Relaxed structures: R-3c Ni3C(10-14) on F-43m AlSb(100)

4 cells of Ni3C(10-14) on 6 of AlSb(100), with [1-210] along [01-1]; the film is strained by −3.3% and −4.2% in the plane and +4.5% along its normal. The learned potential PET-MAD placed the film on the substrate, for up to three pairs of terminations. DFT then relaxed up to 6 Å on each side of the interface, with the rest of the substrate held and the rest of the film rigid, and the same atoms of each slab alone.

The interface (48 Al, 40 C, 120 Ni and 48 Sb atoms), relaxed in r2SCAN+rVV10:
256
Lattice="0 8.7189 0 -13.0783 -4.3594 0 0 0 50.4" pbc="T T F"
Sb -10.994 0.003 6.952
Sb -2.275 0.003 6.952
Sb -6.635 4.363 6.952
Al -10.886 -1.546 8.966
Al -10.882 1.557 8.96
Al -2.163 1.557 8.96
Al -6.527 2.814 8.966
Al -6.522 5.917 8.96
Al -2.167 7.173 8.966
Sb -13.065 -2.179 10.362
Sb -8.702 -2.163 10.355
Sb -13.061 2.196 10.355
Sb -8.706 2.181 10.362
Sb -4.342 2.196 10.355
Sb -4.346 6.54 10.362
Al -13.058 -4.353 11.918
Al -8.699 0.006 11.918
Al -4.381 0.01 11.907
Al -8.741 4.369 11.907
Al -4.339 4.366 11.918
Al -0.022 4.369 11.907
Sb -10.899 0 13.446
Sb -6.539 0 13.446
Sb -2.18 0 13.446
Sb -10.899 4.359 13.446
Sb -6.539 4.359 13.446
Sb -2.18 4.359 13.446
Al -10.899 -2.18 14.988
Al -6.539 -2.18 14.988
Al -10.899 2.18 14.988
Al -6.539 2.18 14.988
Al -2.18 2.18 14.988
Al -2.18 6.539 14.988
Sb -8.719 -2.18 16.529
Sb -8.719 2.18 16.529
Sb -4.359 2.18 16.529
Sb 0 2.18 16.529
Sb -4.359 6.539 16.529
Sb 0 6.539 16.529
Al -8.719 0 18.07
Al -4.359 0 18.07
Al 0 0 18.07
Al -8.719 4.359 18.07
Al -4.359 4.359 18.07
Al 0 4.359 18.07
Sb -10.899 0 19.612
Sb -6.539 0 19.612
Sb -2.18 0 19.612
Sb -10.899 4.359 19.612
Sb -6.539 4.359 19.612
Sb -2.18 4.359 19.612
Al -10.899 -2.18 21.153
Al -6.539 -2.18 21.153
Al -10.899 2.18 21.153
Al -6.539 2.18 21.153
Al -2.18 2.18 21.153
Al -2.18 6.539 21.153
Sb -8.719 -2.18 22.694
Sb -8.719 2.18 22.694
Sb -4.359 2.18 22.694
Sb 0 2.18 22.694
Sb -4.359 6.539 22.694
Sb 0 6.539 22.694
Al -8.719 0 24.235
Al -4.359 0 24.235
Al 0 0 24.235
Al -8.719 4.359 24.235
Al -4.359 4.359 24.235
Al 0 4.359 24.235
Sb -10.899 0 25.777
Sb -6.539 0 25.777
Sb -2.18 0 25.777
Sb -10.899 4.359 25.777
Sb -6.539 4.359 25.777
Sb -2.18 4.359 25.777
Al -10.931 -2.195 27.288
Al -6.828 -2.157 27.287
Al -10.699 2.181 27.337
Al -2.188 2.204 27.266
Al -6.444 2.186 27.383
Al -2.317 6.548 27.479
Sb -12.648 0.936 28.737
Sb -0.011 2.202 28.833
Sb -4.848 5.858 28.824
Sb -8.912 -1.781 28.922
Sb -4.218 1.99 28.943
Sb -8.589 2.564 28.928
Al -1.264 7.179 29.835
Sb -11.669 3.775 30.455
Sb -5.186 -0.602 30.578
Al -8.516 0.588 30.74
Al -5.399 3.783 30.741
Sb -2.19 4.748 30.736
Al -8.42 4.944 30.682
Al -11.688 -0.672 30.836
Al -2.139 0.732 30.797
Ni -12.886 -2.801 31.286
Ni -12.743 1.458 31.313
Ni -9.46 -1.494 31.418
Ni -3.399 2.68 31.364
Ni -9.422 2.853 31.412
Ni -6.195 5.852 31.435
Ni -6.169 1.497 31.523
Ni -2.952 7.248 31.533
Ni -10.441 5.052 32.244
Ni -0.608 8.009 32.151
Ni -7.142 -0.669 32.288
Ni -10.421 0.658 32.345
Ni -7.167 3.674 32.31
Ni -0.617 3.663 32.344
Ni -3.988 5.018 32.445
Ni -3.914 0.598 32.466
C -9.813 -2.198 33.142
Ni -11.452 -1.434 33.141
Ni -8.176 1.37 33.147
Ni -1.661 1.364 33.109
C -0.014 2.118 33.114
C -9.809 2.185 33.134
Ni -11.449 2.95 33.064
Ni -8.183 5.723 33.106
C -0.011 6.512 33.08
C -6.573 -2.184 33.156
Ni -4.925 -1.415 33.245
C -6.564 2.182 33.198
C -3.321 2.156 33.2
Ni -1.648 5.723 33.176
C -3.288 6.525 33.24
Ni -4.936 2.988 33.285
Ni -12.405 -3.705 33.979
Ni -9.106 -0.727 34.01
Ni -12.391 0.694 33.997
Ni -9.134 3.658 33.997
Ni -2.517 -0.745 34.076
Ni -5.862 0.711 34.071
Ni -2.569 3.61 34.052
Ni -5.899 5.069 34.063
Ni -0.322 7.207 34.827
Ni -10.176 -2.888 34.86
Ni -6.922 -1.492 34.884
Ni -10.158 1.488 34.861
Ni -3.618 1.476 34.928
Ni -0.335 2.832 34.853
Ni -6.928 2.866 34.909
Ni -3.651 5.819 34.929
Ni -11.135 -0.815 35.719
Ni -4.593 -0.809 35.744
C -12.767 -0.018 35.713
C -9.505 -0.017 35.715
C -6.234 -0.015 35.748
C -2.945 -0.027 35.749
Ni -1.313 0.784 35.75
Ni -11.137 3.542 35.725
C -12.764 4.342 35.714
C -9.506 4.339 35.719
C -2.951 4.327 35.742
Ni -1.318 5.143 35.714
Ni -7.882 5.152 35.742
Ni -7.875 0.78 35.755
Ni -4.604 3.553 35.772
C -6.243 4.354 35.752
Ni -12.084 -2.902 36.605
Ni -8.835 -1.494 36.606
Ni -12.085 1.455 36.604
Ni -5.55 1.46 36.62
Ni -8.834 2.867 36.61
Ni -2.267 2.864 36.619
Ni -5.559 5.832 36.616
Ni -2.271 7.212 36.613
Ni -6.611 -0.721 37.436
Ni -9.871 0.682 37.44
Ni -3.331 0.682 37.44
Ni -6.611 3.639 37.436
Ni -0.072 3.639 37.436
Ni -9.871 5.042 37.44
Ni -3.331 5.042 37.44
Ni -0.072 7.998 37.436
C -12.468 -2.195 38.318
C -9.197 -2.196 38.317
Ni -10.834 -1.393 38.317
Ni -4.295 -1.393 38.317
Ni -7.559 1.36 38.32
Ni -1.02 1.36 38.32
C -12.468 2.164 38.318
C -9.197 2.163 38.317
C -5.929 2.164 38.318
C -2.658 2.163 38.317
Ni -10.834 2.967 38.317
Ni -4.295 2.967 38.317
Ni -7.559 5.719 38.32
Ni -1.02 5.719 38.32
C -5.929 6.524 38.318
C -2.658 6.523 38.317
Ni -11.777 -3.671 39.19
Ni -8.511 -0.72 39.19
Ni -11.777 0.689 39.19
Ni -5.238 0.689 39.19
Ni -8.511 3.639 39.19
Ni -1.972 3.639 39.19
Ni -5.238 5.048 39.19
Ni -1.972 7.999 39.19
Ni -9.558 -2.902 40.02
Ni -12.828 -1.489 40.021
Ni -6.289 -1.489 40.021
Ni -9.558 1.458 40.02
Ni -3.019 1.458 40.02
Ni -12.828 2.87 40.021
Ni -6.289 2.87 40.021
Ni -3.019 5.817 40.02
Ni -10.506 -0.825 40.877
Ni -3.966 -0.825 40.877
C -12.139 -0.015 40.898
C -8.871 -0.017 40.9
C -5.6 -0.015 40.898
C -2.332 -0.017 40.9
Ni -7.237 0.794 40.874
Ni -0.697 0.794 40.874
Ni -10.506 3.534 40.877
Ni -3.966 3.534 40.877
C -12.139 4.345 40.898
C -8.871 4.343 40.9
C -5.6 4.345 40.898
C -2.332 4.343 40.9
Ni -7.237 5.153 40.874
Ni -0.697 5.153 40.874
Ni -11.452 -2.919 41.807
Ni -8.182 -1.474 41.804
Ni -11.452 1.44 41.807
Ni -4.913 1.44 41.807
Ni -8.182 2.886 41.804
Ni -1.643 2.886 41.804
Ni -4.913 5.8 41.807
Ni -1.643 7.245 41.804
Ni -12.506 -0.726 42.598
Ni -5.967 -0.726 42.598
Ni -9.231 0.693 42.602
Ni -2.692 0.693 42.602
Ni -12.506 3.634 42.598
Ni -5.967 3.634 42.598
Ni -9.231 5.052 42.602
Ni -2.692 5.052 42.602
Ni -10.156 -1.471 43.342
Ni -6.886 1.442 43.343
Ni -0.347 1.442 43.343
Ni -10.156 2.888 43.342
Ni -3.617 2.888 43.342
Ni -6.886 5.801 43.343
Ni -0.347 5.801 43.343
Ni -3.617 7.248 43.342
C -11.804 -2.172 43.478
C -8.534 -2.214 43.476
C -8.534 2.145 43.476
C -1.994 2.145 43.476
C -11.804 2.187 43.478
C -5.265 2.187 43.478
C -5.265 6.547 43.478
C -1.994 6.505 43.476

The strained slab of R-3c Ni3C(10-14) alone (40 C and 120 Ni atoms), relaxed in r2SCAN+rVV10:
160
Lattice="0 8.7189 0 -13.0783 -4.3594 0 0 0 25.6" pbc="T T F"
Ni -12.707 -3.162 6.883
Ni -9.438 -1.226 6.883
Ni -12.709 1.202 6.881
Ni -6.168 1.203 6.882
Ni -9.438 3.132 6.882
Ni -2.899 3.133 6.884
Ni -6.17 5.566 6.881
Ni -2.903 7.486 6.882
Ni -7.25 -0.752 7.553
Ni -10.524 0.727 7.554
Ni -3.983 0.725 7.555
Ni -7.25 3.608 7.552
Ni -0.712 3.605 7.553
Ni -10.521 5.087 7.554
Ni -3.986 5.086 7.555
Ni -0.716 7.964 7.552
C -13.071 -2.191 8.323
C -9.802 -2.195 8.324
C -13.073 2.17 8.324
C -9.803 2.164 8.324
C -6.534 2.171 8.324
C -3.263 2.162 8.324
C -6.533 6.53 8.326
C -3.264 6.521 8.326
Ni -11.451 -1.346 8.401
Ni -4.913 -1.346 8.404
Ni -8.183 1.32 8.398
Ni -1.643 1.319 8.4
Ni -11.453 3.014 8.399
Ni -4.912 3.012 8.403
Ni -8.182 5.679 8.399
Ni -1.644 5.677 8.399
Ni -12.384 -3.655 9.308
Ni -9.113 -0.731 9.308
Ni -2.575 -0.732 9.308
Ni -12.386 0.704 9.307
Ni -5.846 0.705 9.308
Ni -9.114 3.628 9.308
Ni -2.574 3.627 9.309
Ni -5.847 5.063 9.307
Ni -10.156 -2.89 10.095
Ni -6.887 -1.496 10.096
Ni -10.157 1.469 10.094
Ni -3.617 1.468 10.095
Ni -6.888 2.864 10.095
Ni -0.347 2.863 10.094
Ni -3.617 5.828 10.096
Ni -0.348 7.223 10.094
Ni -11.122 -0.821 10.998
Ni -4.583 -0.821 10.998
C -12.762 -0.022 10.98
C -9.492 -0.004 10.979
C -6.222 -0.021 10.98
C -2.953 -0.005 10.979
Ni -7.852 0.796 10.997
Ni -1.313 0.795 10.997
Ni -11.122 3.538 10.998
Ni -4.583 3.538 10.997
C -12.761 4.338 10.98
C -6.222 4.338 10.98
C -9.492 4.355 10.979
C -2.953 4.354 10.98
Ni -7.852 5.155 10.998
Ni -1.313 5.155 10.997
Ni -12.066 -2.902 11.855
Ni -8.801 -1.488 11.852
Ni -12.066 1.458 11.855
Ni -5.527 1.458 11.855
Ni -8.802 2.872 11.852
Ni -2.262 2.871 11.852
Ni -5.527 5.817 11.855
Ni -2.262 7.231 11.852
Ni -6.584 -0.717 12.682
Ni -9.843 0.686 12.685
Ni -3.304 0.686 12.685
Ni -6.584 3.643 12.682
Ni -0.045 3.643 12.682
Ni -9.843 5.045 12.685
Ni -3.304 5.045 12.685
Ni -0.045 8.002 12.682
C -12.44 -2.191 13.563
C -9.17 -2.192 13.562
Ni -10.807 -1.389 13.562
Ni -4.268 -1.389 13.562
Ni -7.532 1.364 13.565
Ni -0.993 1.364 13.565
C -12.44 2.168 13.563
C -9.17 2.167 13.562
C -5.901 2.168 13.563
C -2.631 2.167 13.562
Ni -10.807 2.971 13.562
Ni -4.268 2.971 13.562
Ni -7.532 5.723 13.565
Ni -0.993 5.723 13.565
C -5.901 6.528 13.563
C -2.631 6.527 13.562
Ni -11.75 -3.667 14.436
Ni -8.484 -0.716 14.436
Ni -11.75 0.693 14.436
Ni -5.211 0.693 14.436
Ni -8.484 3.643 14.436
Ni -1.945 3.643 14.436
Ni -5.211 5.052 14.436
Ni -1.945 8.003 14.436
Ni -9.531 -2.898 15.265
Ni -12.801 -1.485 15.266
Ni -6.261 -1.485 15.266
Ni -9.531 1.462 15.265
Ni -2.992 1.462 15.265
Ni -12.801 2.874 15.266
Ni -6.261 2.874 15.266
Ni -2.992 5.821 15.265
Ni -10.478 -0.821 16.122
Ni -3.939 -0.821 16.122
C -12.112 -0.011 16.143
C -8.844 -0.013 16.145
C -5.573 -0.011 16.143
C -2.305 -0.013 16.145
Ni -7.209 0.798 16.119
Ni -0.67 0.798 16.119
Ni -10.478 3.538 16.122
Ni -3.939 3.538 16.122
C -12.112 4.349 16.143
C -8.844 4.347 16.145
C -5.573 4.349 16.143
C -2.305 4.347 16.145
Ni -7.209 5.157 16.119
Ni -0.67 5.157 16.119
Ni -8.155 -1.47 17.049
Ni -8.155 2.89 17.049
Ni -1.616 2.89 17.049
Ni -1.616 7.249 17.049
Ni -11.425 -2.915 17.052
Ni -11.425 1.444 17.052
Ni -4.886 1.444 17.052
Ni -4.886 5.804 17.052
Ni -12.479 -0.722 17.843
Ni -5.94 -0.722 17.843
Ni -9.204 0.697 17.847
Ni -2.665 0.697 17.847
Ni -12.479 3.638 17.843
Ni -5.94 3.638 17.843
Ni -9.204 5.056 17.847
Ni -2.665 5.056 17.847
Ni -10.129 -1.467 18.587
Ni -6.859 1.446 18.589
Ni -0.32 1.446 18.589
Ni -10.129 2.892 18.587
Ni -3.589 2.892 18.587
Ni -6.859 5.805 18.589
Ni -0.32 5.805 18.589
Ni -3.589 7.252 18.587
C -11.777 -2.168 18.723
C -8.506 -2.21 18.721
C -8.506 2.149 18.721
C -1.967 2.149 18.721
C -11.777 2.191 18.723
C -5.237 2.191 18.723
C -1.967 6.509 18.721
C -5.237 6.551 18.723

The interface (48 Al, 40 C, 120 Ni and 48 Sb atoms), relaxed in r2SCAN+rVV10:
256
Lattice="0 8.7189 0 -13.0783 -4.3594 0 0 0 48" pbc="T T F"
Sb -11.163 0.012 6.677
Sb -6.259 0.012 6.683
Sb -2.444 0.012 6.677
Sb -10.618 4.371 6.683
Sb -6.804 4.372 6.677
Sb -1.899 4.371 6.683
Al -13.071 -4.32 7.416
Al -8.712 0.039 7.416
Al -4.352 4.399 7.416
Al -10.882 -2.166 8.263
Al -6.535 -2.17 8.264
Al -10.895 2.189 8.264
Al -6.523 2.194 8.263
Al -2.176 2.189 8.264
Al -2.163 6.553 8.263
Sb -13.068 -2.216 9.855
Sb -8.709 -2.142 9.861
Sb -8.709 2.143 9.855
Sb -13.069 2.217 9.861
Sb -4.35 2.217 9.861
Sb -4.349 6.503 9.855
Al -8.719 0 11.393
Al -4.359 0 11.393
Al 0 0 11.393
Al -8.719 4.359 11.393
Al -4.359 4.359 11.393
Al 0 4.359 11.393
Sb -10.899 0 12.935
Sb -6.539 0 12.935
Sb -2.18 0 12.935
Sb -10.899 4.359 12.935
Sb -6.539 4.359 12.935
Sb -2.18 4.359 12.935
Al -10.899 -2.18 14.476
Al -6.539 -2.18 14.476
Al -10.899 2.18 14.476
Al -6.539 2.18 14.476
Al -2.18 2.18 14.476
Al -2.18 6.539 14.476
Sb -8.719 -2.18 16.017
Sb -8.719 2.18 16.017
Sb -4.359 2.18 16.017
Sb 0 2.18 16.017
Sb -4.359 6.539 16.017
Sb 0 6.539 16.017
Al -8.719 0 17.559
Al -4.359 0 17.559
Al 0 0 17.559
Al -8.719 4.359 17.559
Al -4.359 4.359 17.559
Al 0 4.359 17.559
Sb -10.899 0 19.1
Sb -6.539 0 19.1
Sb -2.18 0 19.1
Sb -10.899 4.359 19.1
Sb -6.539 4.359 19.1
Sb -2.18 4.359 19.1
Al -10.899 -2.18 20.641
Al -6.539 -2.18 20.641
Al -10.899 2.18 20.641
Al -6.539 2.18 20.641
Al -2.18 2.18 20.641
Al -2.18 6.539 20.641
Sb -8.719 -2.18 22.183
Sb -8.719 2.18 22.183
Sb -4.359 2.18 22.183
Sb 0 2.18 22.183
Sb -4.359 6.539 22.183
Sb 0 6.539 22.183
Al -8.719 0 23.724
Al -4.359 0 23.724
Al 0 0 23.724
Al -8.719 4.359 23.724
Al -4.359 4.359 23.724
Al 0 4.359 23.724
Sb -10.915 -0.297 25.005
Sb -2.154 4.221 25.249
Sb -10.948 4.687 25.225
Sb -2.16 -0.115 25.274
Sb -6.503 4.41 25.435
Sb -6.514 0.032 25.473
Al -10.626 2.167 25.859
Al -1.52 2.067 26.785
Al -1.808 6.378 26.815
Al -11.946 -1.943 27.013
Al -6.26 2.333 27.217
Al -6.351 6.44 27.325
Sb -9.211 -0.946 27.634
Sb -12.085 1.406 27.94
Sb -9.08 3.05 27.865
Sb -3.917 0.973 28.273
Sb -3.853 5.294 28.37
Sb -0.409 8.58 28.468
Al -10.192 -3.254 28.708
Al -0.616 3.799 28.739
Al -6.919 -0.047 28.769
Ni -4.88 -1.196 29.201
Ni -11.298 -0.9 29.195
Ni -1.377 6.139 29.19
Ni -7.903 -2.374 29.295
Ni -1.775 1.836 29.263
Ni -4.867 3.15 29.271
Ni -7.415 2.132 29.363
Ni -11.188 3.343 29.382
Ni -12.166 -3.136 30.115
Ni -2.484 -0.36 30.096
Ni -8.925 -0.157 30.132
Ni -5.774 5.419 30.133
Ni -2.473 4.036 30.176
Ni -8.812 4.155 30.199
Ni -5.494 0.991 30.339
Ni -12.214 1.112 30.368
Ni -3.402 6.135 30.932
Ni -9.905 -2.476 30.998
C -11.537 -1.652 30.988
C -8.297 -1.642 31.018
Ni -9.855 1.878 31.046
C -1.784 2.579 31.047
C -8.209 2.656 31.036
C -5.061 6.879 31.011
C -1.756 6.933 30.967
Ni -0.124 7.773 30.986
Ni -6.63 -0.94 31.135
C -11.521 2.638 31.092
C -5.025 2.613 31.057
Ni -0.144 3.376 31.062
Ni -3.39 1.765 31.172
Ni -6.601 3.482 31.252
Ni -10.833 -0.226 31.908
Ni -1.034 1.121 31.889
Ni -7.568 1.165 31.901
Ni -10.839 4.146 31.885
Ni -4.293 4.088 31.917
Ni -1.099 5.482 31.894
Ni -7.626 5.575 31.913
Ni -4.276 -0.401 31.95
Ni -11.875 -2.402 32.718
Ni -2.055 7.658 32.714
Ni -8.649 -1.007 32.754
Ni -5.336 1.922 32.8
Ni -11.907 1.956 32.783
Ni -8.632 3.331 32.768
Ni -2.077 3.288 32.777
Ni -5.383 6.249 32.763
Ni -9.594 -3.099 33.635
Ni -6.324 -0.36 33.629
Ni -12.86 -0.347 33.618
C -4.679 0.408 33.613
C -1.412 0.436 33.602
C -11.221 0.451 33.616
C -7.949 0.464 33.616
Ni -3.051 1.218 33.647
Ni -9.589 1.255 33.635
Ni -12.854 4.014 33.628
C -11.227 4.825 33.597
C -7.957 4.821 33.608
C -4.679 4.786 33.621
C -1.421 4.803 33.618
Ni -3.054 5.606 33.587
Ni -6.325 4.012 33.687
Ni -7.282 -2.428 34.494
Ni -3.993 -1.053 34.494
Ni -10.553 -1.029 34.492
Ni -7.27 1.924 34.498
Ni -0.724 1.913 34.49
Ni -10.56 3.341 34.49
Ni -3.991 3.322 34.498
Ni -0.739 6.284 34.491
Ni -11.591 -3.213 35.322
Ni -8.332 -0.257 35.319
Ni -1.792 -0.257 35.319
Ni -11.591 1.146 35.322
Ni -5.052 1.146 35.322
Ni -8.332 4.103 35.319
Ni -1.792 4.103 35.319
Ni -5.052 5.505 35.322
Ni -9.28 -2.536 36.203
C -10.918 -1.732 36.2
C -7.649 -1.731 36.2
Ni -12.555 -0.929 36.199
Ni -6.015 -0.929 36.199
Ni -9.28 1.824 36.203
Ni -2.74 1.824 36.203
C -10.918 2.627 36.2
C -7.649 2.628 36.2
C -4.378 2.627 36.2
C -1.11 2.628 36.2
Ni -12.555 3.431 36.199
Ni -6.015 3.431 36.199
Ni -2.74 6.183 36.203
C -4.378 6.987 36.2
C -1.11 6.988 36.2
Ni -10.231 -0.256 37.073
Ni -3.692 -0.256 37.073
Ni -6.958 1.153 37.073
Ni -0.419 1.153 37.073
Ni -10.231 4.103 37.073
Ni -3.692 4.103 37.073
Ni -6.958 5.512 37.073
Ni -0.419 5.512 37.073
Ni -11.279 -2.438 37.902
Ni -8.009 -1.025 37.903
Ni -11.279 1.922 37.902
Ni -4.74 1.922 37.902
Ni -8.009 3.334 37.903
Ni -1.47 3.334 37.903
Ni -4.74 6.281 37.902
Ni -1.47 7.693 37.903
Ni -12.226 -0.361 38.76
Ni -5.687 -0.361 38.76
C -10.592 0.447 38.783
C -7.32 0.449 38.781
C -4.052 0.447 38.783
C -0.781 0.449 38.781
Ni -8.957 1.258 38.757
Ni -2.418 1.258 38.757
Ni -12.226 3.998 38.76
Ni -5.687 3.998 38.76
C -10.592 4.807 38.783
C -7.32 4.809 38.781
C -4.052 4.807 38.783
C -0.781 4.809 38.781
Ni -8.957 5.617 38.757
Ni -2.418 5.617 38.757
Ni -9.903 -1.01 39.687
Ni -3.364 -1.01 39.687
Ni -6.633 1.904 39.689
Ni -0.094 1.904 39.689
Ni -9.903 3.35 39.687
Ni -3.364 3.35 39.687
Ni -6.633 6.264 39.689
Ni -0.094 6.264 39.689
Ni -10.951 -3.203 40.485
Ni -7.687 -0.262 40.48
Ni -1.148 -0.262 40.48
Ni -10.951 1.157 40.485
Ni -4.412 1.157 40.485
Ni -7.687 4.098 40.48
Ni -1.148 4.098 40.48
Ni -4.412 5.516 40.485
Ni -8.607 -2.454 41.226
Ni -11.876 -1.007 41.224
Ni -5.337 -1.007 41.224
Ni -8.607 1.906 41.226
Ni -2.067 1.906 41.226
Ni -11.876 3.352 41.224
Ni -5.337 3.352 41.224
Ni -2.067 6.265 41.226
C -10.254 -1.75 41.359
C -6.985 -1.708 41.361
C -10.254 2.609 41.359
C -3.715 2.609 41.359
C -6.985 2.651 41.361
C -0.446 2.651 41.361
C -3.715 6.969 41.359
C -0.446 7.01 41.361
